Relaxed point defects in Ca3Ta2O8 (I41/a)

Each is one defect in a periodic cell, named by the atoms that it adds and removes. Nearby atoms may have rearranged, and its site needn't be the most stable one. Unless it was free, the lattice is the bulk crystal's, which may come from another functional.

Ta in place of one O atom (Ca12O31Ta9, charge -1), loosely relaxed in r2SCAN:
52
Lattice="5.8342 -5.8342 5.0184 5.8342 5.8342 5.0184 -5.8342 -5.8342 5.0184" pbc="T T T"
O 0.429 -0.703 2.513
Ca -0.059 -2.927 3.771
Ca 1.543 0.66 3.885
O -2.106 -2.354 4.867
O 5.381 1.11 4.884
O 5.408 -4.737 5.102
O 2.49 -3.445 5.126
O -3.336 -5.21 5.222
O 3.529 -0.801 5.326
O 0.835 -1.366 5.42
O -0.598 -4.371 5.609
Ca 1.454 -5.225 6.022
Ta 4.884 -6.49 6.215
Ta -2.326 -3.841 6.241
Ca 5.617 -2.96 6.306
Ta 2.371 -2.011 6.314
Ta 6.621 0.698 6.424
Ca 3.384 1.411 6.517
Ca -3.487 -7.345 6.623
O 4.225 3.544 6.881
O 7.477 2.2 7.236
O 3.649 -5.395 7.334
O 7.567 -3.333 7.397
O 0.484 -6.549 7.469
O -1.861 -2.227 7.479
O 4.006 -2.45 7.583
O -2.164 -5.34 7.745
O 1.734 -3.417 7.731
O 2.172 -0.477 7.729
O 5.208 0.841 7.677
O -1.632 -8.096 8.033
Ca 2.447 -7.3 8.298
Ca 9.351 1.375 8.464
Ca -0.2 -2.949 8.663
Ta -0.896 -6.502 8.774
Ta 0.985 0.63 8.792
Ta 3.453 -3.943 8.863
Ta 7.924 -1.833 8.857
Ca 4.301 -0.623 9.08
O 5.22 -4.45 9.379
O 6.367 -1.222 9.747
O 0.412 -1.224 9.876
O 9.12 -0.641 9.854
O 0.489 -7.129 10.014
O 2.607 -5.371 9.996
O 7.931 -3.417 10.1
O 3.544 -2.561 10.159
Ca 4.746 -6.246 10.789
Ta 2.215 -7.316 11.289
Ca 5.837 -2.906 11.311
O 5.458 -5.055 12.472
O 7.525 -3.598 13.126

Ta in place of one O atom (Ca12O31Ta9, charge -3), loosely relaxed in r2SCAN:
52
Lattice="5.8342 -5.8342 5.0184 5.8342 5.8342 5.0184 -5.8342 -5.8342 5.0184" pbc="T T T"
O 0.416 -0.659 2.476
Ca -0.057 -2.927 3.753
Ca 1.34 0.728 3.863
O -2.078 -2.38 4.872
O 5.414 1.01 4.855
O 5.365 -4.688 5.137
O -3.294 -5.4 5.206
O 2.436 -3.424 5.217
O 0.846 -1.233 5.412
O 3.696 -0.986 5.411
O -0.658 -4.471 5.515
Ca 1.413 -5.234 6.019
Ta 4.834 -6.414 6.211
Ta -2.435 -3.954 6.185
Ca 5.356 -2.848 6.202
Ta 6.856 0.916 6.236
Ta 2.299 -1.969 6.412
Ca 3.487 1.359 6.41
O 4.329 3.52 6.826
O 3.589 -5.373 7.349
O 7.347 -3.348 7.338
O -1.96 -2.331 7.445
O 8.24 -0.123 7.44
O 7.521 2.349 7.435
O 5.35 0.889 7.525
O 0.533 -6.565 7.564
O 1.594 -3.371 7.701
O 3.88 -2.463 7.688
O 2.184 -0.392 7.731
O -2.201 -5.314 7.832
O -1.538 -8.122 8.075
Ca 2.534 -7.392 8.196
Ca 9.351 1.466 8.578
Ta 7.989 -1.851 8.717
Ta -0.936 -6.5 8.759
Ca -0.257 -2.937 8.783
Ta 1.028 0.846 8.842
Ta 3.274 -3.889 9.025
Ca 4.358 -0.544 8.998
O 5.082 -4.523 9.594
O 6.411 -1.254 9.57
O 0.35 -1.124 9.825
O 2.578 -5.621 9.913
O 9.118 -0.681 9.899
O 8.107 -3.376 9.953
O 3.759 -2.446 10.218
Ca 4.661 -6.295 10.973
Ta 2.098 -7.489 11.061
Ca 5.822 -2.924 11.253
Ca 2.15 -1.614 11.397
O 5.44 -4.995 12.564
O 7.633 -3.622 12.776

Ta in place of one O atom (Ca12O31Ta9, charge +2, atomic moments summing to 0.7 μB), loosely relaxed in r2SCAN:
52
Lattice="5.8342 -5.8342 5.0184 5.8342 5.8342 5.0184 -5.8342 -5.8342 5.0184" pbc="T T T"
O 0.501 -0.383 2.331
Ca 0.052 -2.964 3.908
Ca 1.577 0.537 4.052
O -2.206 -2.354 4.928
O 5.48 1.106 4.918
O 5.403 -4.732 4.978
O 2.29 -3.409 5.05
O -3.275 -5.166 5.19
O 6.101 -1.517 5.327
O 3.424 -0.712 5.264
O 0.788 -1.295 5.437
O -0.533 -4.195 5.855
Ta 4.951 -6.528 6.108
Ca 1.462 -5.231 6.092
Ta -2.335 -3.894 6.284
Ta 2.365 -1.992 6.287
Ta 6.668 0.837 6.419
Ca -3.484 -7.267 6.545
Ca 3.465 1.406 6.545
Ca 5.593 -3.595 6.772
O 4.393 3.526 6.887
O 3.694 -5.353 7.239
O 7.542 2.269 7.18
O 7.629 -3.357 7.455
O 3.968 -2.447 7.498
O -2.036 -2.081 7.504
O 0.548 -6.581 7.65
O 1.728 -3.42 7.709
O 2.187 -0.459 7.686
O 5.326 0.833 7.729
O -2.093 -5.28 7.821
O -1.664 -8.032 7.985
Ca 2.601 -7.334 8.16
Ca -0.248 -2.992 8.528
Ca 9.42 1.485 8.547
Ta 0.986 0.673 8.693
Ta -0.92 -6.54 8.833
Ta 3.362 -3.958 8.834
Ta 7.983 -1.896 8.944
Ca 4.265 -0.706 8.972
O 5.176 -4.426 9.292
O 6.387 -1.226 9.668
O 0.414 -1.254 9.769
O 9.107 -0.63 9.83
O 2.497 -5.438 9.909
O 7.969 -3.394 10.128
O 3.508 -2.581 10.111
Ca 4.683 -6.221 10.792
Ta 2.049 -7.425 11.155
Ca 5.79 -2.887 11.297
O 5.453 -4.989 12.397
O 7.577 -3.583 13.07

Ta in place of one O atom (Ca12O31Ta9, charge +4, atomic moments summing to 0.7 μB), loosely relaxed in r2SCAN:
52
Lattice="5.8342 -5.8342 5.0184 5.8342 5.8342 5.0184 -5.8342 -5.8342 5.0184" pbc="T T T"
O 0.546 -0.698 2.612
Ca -0.06 -2.552 3.91
Ca 3.845 -3.971 4.038
Ca 1.413 0.577 4.191
O -0.333 -4.839 4.854
O 5.282 1.095 4.891
O 1.944 -3.389 5.02
O -2.07 -2.535 5.005
O 3.318 -0.745 5.085
O -3.245 -5.265 5.296
O 5.579 -4.586 5.362
O 0.6 -1.178 5.654
Ta 6.761 0.433 5.924
Ta -2.327 -3.903 6.291
Ta 2.223 -1.891 6.276
Ta 5.029 -6.382 6.39
Ca 3.509 1.455 6.541
Ca 1.348 -5.053 6.553
Ca 6.061 -2.707 6.592
O 4.307 3.619 6.905
O 7.769 -0.77 7.129
O 7.352 1.886 7.225
O 3.602 -5.394 7.283
O 4.028 -2.526 7.329
O 0.514 -6.898 7.416
O -1.184 -4.919 7.446
O 5.355 0.186 7.366
O 7.834 -3.735 7.464
O -1.851 -2.276 7.579
O 1.727 -3.221 7.743
O 2.158 -0.45 7.717
O -1.862 -7.888 7.879
Ca 2.465 -7.408 8.425
Ta -0.901 -6.471 8.629
Ta 3.582 -3.872 8.705
Ta 6.9 0.529 8.691
Ca -0.169 -2.892 8.767
Ta 8.219 -2.04 8.784
Ta 0.981 0.649 8.847
Ca 4.087 -0.696 8.974
O 5.13 -4.601 9.479
O 2.398 -5.153 9.702
O 8.46 -0.211 9.69
O 0.381 -1.142 9.946
O 0.413 -7.096 9.955
O 3.647 -2.557 10.065
O 7.834 -3.242 10.174
Ca 4.282 -6.306 11.154
Ca 5.726 -3.036 11.349
Ca 2.186 -1.784 11.475
O 5.308 -5.025 12.707
O 7.575 -3.66 13.154

Ta in place of one O atom (Ca12O31Ta9, charge +6, atomic moments summing to 0.7 μB), loosely relaxed in r2SCAN:
52
Lattice="5.8342 -5.8342 5.0184 5.8342 5.8342 5.0184 -5.8342 -5.8342 5.0184" pbc="T T T"
O -1.643 -2.159 1.868
O 0.561 -0.75 2.557
Ca 3.825 -3.989 3.829
Ca -0.256 -2.474 3.865
Ca 1.476 0.53 4.11
O 1.832 -3.491 4.896
O 5.345 1.092 4.988
O -0.505 -4.788 5.091
O 3.37 -0.813 5.084
O 5.478 -4.719 5.199
O -2.076 -2.48 5.221
O -3.222 -5.497 5.26
O 0.641 -1.206 5.554
Ta 6.72 0.384 6.049
Ta -2.195 -4.168 6.058
Ta 2.234 -1.932 6.235
Ta 5.044 -6.421 6.336
Ca 6.032 -2.96 6.399
Ca 3.429 1.566 6.513
Ca 1.411 -5.115 6.628
O 3.658 -5.357 7.256
O 7.994 -3.597 7.33
O 4.065 -2.535 7.275
O 7.897 1.543 7.278
O 0.512 -6.891 7.484
O 5.386 0.984 7.53
O -1.32 -4.843 7.645
O 6.89 -1.055 7.604
O 2.163 -0.489 7.608
O 1.762 -3.234 7.693
O -1.852 -7.842 7.835
O 1.911 -9.563 8.353
Ca 2.427 -7.401 8.544
Ta 8.232 -2.09 8.63
Ta -0.91 -6.462 8.677
Ta 3.597 -3.887 8.696
Ca -0.132 -2.971 8.736
Ca 4.147 -0.679 8.744
Ta 0.982 0.565 8.783
Ta 6.882 0.761 8.831
O 5.175 -4.601 9.422
O 2.377 -5.131 9.792
O 8.124 -0.408 9.755
O 0.428 -1.212 9.92
O 0.441 -7.091 10.035
O 3.775 -2.482 9.969
O 7.846 -3.242 10.055
Ca 4.418 -6.2 11.114
Ca 5.719 -2.939 11.279
Ca 2.232 -1.874 11.399
O 5.455 -4.884 12.555
O 4.06 -7.537 13.052

Ta in place of one O atom (Ca12O31Ta9, charge -2, atomic moments summing to 0.7 μB), loosely relaxed in r2SCAN:
52
Lattice="5.8342 -5.8342 5.0184 5.8342 5.8342 5.0184 -5.8342 -5.8342 5.0184" pbc="T T T"
O 0.411 -0.688 2.517
Ca -0.041 -2.904 3.738
Ca 1.403 0.724 3.849
O 5.361 1.077 4.843
O -2.114 -2.343 4.852
O 5.379 -4.73 5.128
O -3.284 -5.366 5.179
O 2.449 -3.451 5.185
O 0.905 -1.258 5.378
O 3.715 -0.976 5.402
O -0.655 -4.385 5.567
Ca 1.399 -5.242 5.998
Ca 5.431 -2.833 6.117
Ta 4.853 -6.466 6.222
Ta -2.459 -3.887 6.162
Ta 6.714 0.884 6.275
Ta 2.347 -2 6.384
Ca 3.43 1.365 6.448
Ca -3.583 -7.323 6.489
O 4.308 3.499 6.862
O 7.514 2.367 7.289
O 3.608 -5.399 7.365
O 7.425 -3.319 7.351
O -1.954 -2.235 7.432
O 0.524 -6.522 7.57
O 3.97 -2.488 7.639
O 7.975 -0.131 7.605
O 5.291 0.875 7.57
O 1.661 -3.378 7.72
O 2.18 -0.442 7.725
O -2.237 -5.353 7.787
O -1.511 -8.133 8.097
Ca 2.491 -7.39 8.197
Ca 9.329 1.436 8.523
Ta -0.944 -6.476 8.746
Ca -0.257 -2.902 8.687
Ta 7.964 -1.87 8.763
Ta 1.007 0.767 8.824
Ta 3.367 -3.925 8.947
Ca 4.339 -0.599 9.012
O 5.162 -4.482 9.514
O 6.383 -1.28 9.65
O 0.395 -1.187 9.877
O 9.136 -0.73 9.909
O 2.641 -5.485 10.016
O 8.049 -3.379 10.01
O 3.666 -2.506 10.205
Ca 4.74 -6.293 10.859
Ta 2.137 -7.388 11.105
Ca 5.814 -2.945 11.258
O 5.414 -5.077 12.547
O 7.571 -3.642 12.826

Ta in place of one O atom (Ca12O31Ta9, charge -4, atomic moments summing to 0.7 μB), loosely relaxed in r2SCAN:
52
Lattice="5.8342 -5.8342 5.0184 5.8342 5.8342 5.0184 -5.8342 -5.8342 5.0184" pbc="T T T"
O 0.387 -0.73 2.481
Ca -0.145 -2.877 3.714
Ca 1.337 0.741 3.775
O -2.079 -2.316 4.864
O 5.429 1.032 4.883
O -3.264 -5.531 5.241
O 5.439 -4.722 5.155
O 2.688 -3.408 5.326
O 3.635 -0.903 5.405
O -0.69 -4.444 5.459
O 0.792 -1.359 5.473
Ca 1.42 -5.169 5.987
Ta -2.489 -3.942 6.115
Ca 5.246 -2.841 6.133
Ta 4.818 -6.429 6.171
Ta 6.849 0.893 6.307
Ta 2.308 -1.936 6.449
Ca 3.465 1.376 6.361
O 4.272 3.521 6.806
O 3.606 -5.361 7.339
O 7.279 -3.366 7.282
O 8.393 -0.112 7.348
O -2.019 -2.38 7.441
O 5.313 0.921 7.532
O 7.52 2.309 7.545
O 0.549 -6.451 7.573
O 1.596 -3.351 7.721
O 3.906 -2.46 7.744
O 2.268 -0.342 7.736
O -2.217 -5.3 7.832
O -1.427 -8.149 8.144
Ca 2.524 -7.347 8.187
Ca 9.42 1.448 8.583
Ca -0.308 -2.974 8.733
Ta 7.919 -1.813 8.658
Ta -0.909 -6.474 8.762
Ta 1.129 0.896 8.887
Ta 3.293 -3.91 9.04
Ca 4.394 -0.562 9.02
O 5.08 -4.574 9.608
O 6.43 -1.183 9.67
O 0.323 -1.205 9.834
O 2.532 -5.624 9.868
O 8.025 -3.373 9.907
O 9.107 -0.645 9.87
O 3.79 -2.492 10.272
Ta 1.991 -7.504 11.029
Ca 4.62 -6.307 11.034
Ca 5.87 -2.965 11.244
Ca 2.085 -1.706 11.352
O 5.512 -5.009 12.584
O 7.641 -3.575 12.749

Ta in place of one Ca atom (Ca11O32Ta9, charge +3), loosely relaxed in r2SCAN:
52
Lattice="5.8342 -5.8342 5.0184 5.8342 5.8342 5.0184 -5.8342 -5.8342 5.0184" pbc="T T T"
O 0.456 -0.749 2.564
Ca 0.002 -2.919 3.763
Ca 1.435 0.529 4.067
O 5.464 1.02 4.878
O 2.166 -3.375 4.959
O -2.169 -2.467 4.958
O -3.355 -5.101 5.212
O 5.477 -4.414 5.221
O 3.359 -0.741 5.209
O -0.609 -4.521 5.601
O 0.614 -1.319 5.601
Ca 1.524 -5.264 6.054
Ta -2.22 -3.875 6.213
Ta 2.224 -1.966 6.213
Ta 4.881 -6.533 6.329
Ta 5.84 -2.922 6.272
Ta 6.793 0.692 6.332
Ca -3.49 -7.233 6.486
Ca 3.493 1.39 6.49
O 7.437 2.303 6.944
O 4.238 3.523 6.94
O 3.653 -5.4 7.333
O 7.329 -3.281 7.324
O 4.343 -2.567 7.316
O 8.017 -0.444 7.331
O 0.466 -6.512 7.58
O 5.382 0.745 7.583
O -2.281 -5.38 7.717
O 1.894 -3.295 7.667
O -1.888 -2.542 7.663
O 2.29 -0.457 7.714
O -1.643 -8.086 7.985
Ca 2.386 -7.321 8.476
Ca 9.288 1.482 8.478
Ta -1.044 -6.457 8.701
Ta 1.051 0.614 8.702
Ca 0 -2.922 8.781
Ta 3.538 -3.968 8.86
Ta 8.134 -1.875 8.857
Ca 4.404 -0.536 9.085
O 5.169 -4.563 9.571
O 6.504 -1.278 9.572
O 2.466 -5.206 9.848
O 9.208 -0.637 9.845
O 0.38 -1.031 9.896
O 8.087 -3.385 9.979
O 3.596 -2.456 9.98
O 0.357 -7.266 10.236
Ca 4.314 -6.412 11.074
Ca 5.835 -2.921 11.289
O 5.373 -5.167 12.6
O 7.479 -3.589 13.007
